Relaxed structures from a DFT study of Er on Zn's site in Zn2SnO4 (P4122)

They can include metastable forms and reference structures, such as a clean host or a free molecule. Learned potentials proposed many of the starting structures, and made any amorphous part.

A periodic cell (ErO64Sn16Zn31, net moment 1 μB), relaxed in DD-RSH-CAM:
112
Lattice="6.133 6.133 -8.6148 6.133 -6.133 -8.6148 -6.133 6.133 -8.6148" pbc="T T T"
Zn 4.659 6.102 -23.717
O 6.044 4.566 -23.638
O 4.544 3.203 -21.643
O 4.565 6.045 -21.593
Zn 6.102 4.661 -21.514
O 7.729 3.17 -21.42
Zn 4.561 7.684 -20.452
O 2.929 4.544 -19.487
Sn 7.574 3.054 -19.37
O 6.218 4.543 -19.423
O 2.931 1.593 -19.306
O 6.212 1.573 -19.333
O 9.06 1.583 -19.287
O 2.929 7.729 -19.278
Zn 4.578 4.592 -18.31
O 1.587 0.108 -17.25
O 7.706 0.079 -17.283
Sn 3.103 1.451 -17.285
O 1.604 2.922 -17.335
O 7.715 2.927 -17.328
O 1.579 6.229 -17.286
O 1.596 9.062 -17.337
O 4.57 0.083 -17.194
O 10.674 0.085 -17.194
Zn 6.144 1.388 -17.227
Sn 9.185 1.443 -17.245
O 4.558 6.224 -17.179
Sn 3.07 7.584 -17.229
O 4.556 2.94 -17.143
Zn 1.545 4.603 -16.177
Zn 7.675 4.59 -16.163
Zn 1.551 10.695 -16.164
O -0.196 1.567 -15.189
O 3.276 1.573 -15.236
O 9.302 1.597 -15.195
O 3.212 7.722 -15.18
Zn 4.763 -0.011 -15.087
O 6.051 1.582 -15.127
Sn 4.715 3.085 -15.096
Zn -1.386 6.139 -15.077
Zn 4.742 6.15 -15.079
O -0.084 7.712 -15.129
Sn -1.448 9.199 -15.08
O 3.198 -1.598 -14.956
O 9.336 -1.588 -14.973
O -0.089 4.52 -15.029
O 3.181 4.505 -14.963
O 6.048 4.575 -15.023
Er 1.542 1.541 -14.001
Zn 7.676 1.554 -13.992
Zn 1.554 7.676 -14.009
O 4.562 -2.95 -13.023
O 4.521 -0.089 -12.973
O -1.599 3.198 -13.045
O 4.506 3.182 -13.039
O -1.576 6.047 -12.983
O 4.575 6.05 -12.979
Sn 3.092 -1.52 -12.896
Zn 6.139 -1.385 -12.924
Sn 9.197 -1.447 -12.921
O 7.712 -0.083 -12.871
Sn 3.087 4.717 -12.908
Zn 6.15 4.745 -12.923
Zn -0.013 4.764 -12.914
O 1.581 6.051 -12.874
O 7.728 -2.923 -12.823
O 1.567 -0.195 -12.811
O 7.721 3.212 -12.821
O 1.573 3.277 -12.762
Zn -1.543 7.682 -11.862
Zn 4.602 1.545 -11.826
O 2.933 -1.615 -10.856
O -3.205 4.547 -10.872
O 2.938 4.556 -10.86
Sn 7.579 -3.06 -10.78
O 6.22 -1.573 -10.823
Zn 7.532 0.003 -10.769
O 0.107 1.587 -10.751
Sn 7.583 3.069 -10.771
O 0.084 4.569 -10.808
O 6.223 4.558 -10.822
Zn 1.388 6.145 -10.774
O 6.228 -4.556 -10.722
Zn 1.391 -0.024 -10.72
O 2.922 1.604 -10.667
O 6.228 1.579 -10.716
Sn 1.451 3.099 -10.712
Zn 4.587 -1.544 -9.693
Zn -1.554 4.579 -9.694
Zn 4.59 4.578 -9.691
Zn 6.107 -4.741 -8.667
O 1.576 0.094 -8.664
O 1.591 2.934 -8.691
O 4.558 0.088 -8.562
Zn -0.002 1.396 -8.613
Sn 3.07 1.448 -8.609
Zn 6.135 1.401 -8.617
O 4.518 -3.199 -8.531
O -1.586 2.929 -8.515
O 4.543 2.93 -8.514
Zn 1.548 4.592 -7.524
O 3.21 1.596 -6.565
Sn 4.611 -3.041 -6.491
O -0.081 1.583 -6.516
Sn -1.441 3.064 -6.466
O 3.182 -1.57 -6.364
O -0.089 4.558 -6.403
Zn 1.555 1.555 -5.386
Sn 3.064 -1.439 -4.306
O 1.583 -0.08 -4.255
Zn -1.543 1.543 -3.224
Zn 1.395 -0.002 -2.158
